Relaxed structures from a DFT study of anatase TiO2; (100) film at 0% biaxial strain

They can include metastable forms, forms that only their symmetry keeps from distorting, and reference structures, such as a clean host or a free molecule. Many lattices were held, and may come from another functional. Learned potentials proposed many of the starting structures, and made any amorphous part.

A crystal, started in the anatase structure (TiO2), relaxed in PBEsol while clamped as a (100) film:
{"group": "I4_1/amd", "origin": 2, "cell": {"a": 3.77, "c": 9.553}, "sites": [["O", "8e", 0, 0.25, 0.1675], ["Ti", "4b", 0, 0.25, 0.375]]}

A crystal, started in the anatase structure (TiO2), relaxed in r2SCAN+rVV10 while clamped as a (100) film:
{"group": "I4_1/amd", "origin": 2, "cell": {"a": 3.775, "c": 9.528}, "sites": [["O", "8e", 0, 0.25, 0.167], ["Ti", "4b", 0, 0.25, 0.375]]}

A crystal, started in the anatase structure (TiO2), relaxed in LDA while clamped as a (100) film:
{"group": "I4_1/amd", "origin": 2, "cell": {"a": 3.742, "c": 9.461}, "sites": [["O", "8e", 0, 0.25, 0.167], ["Ti", "4b", 0, 0.25, 0.375]]}
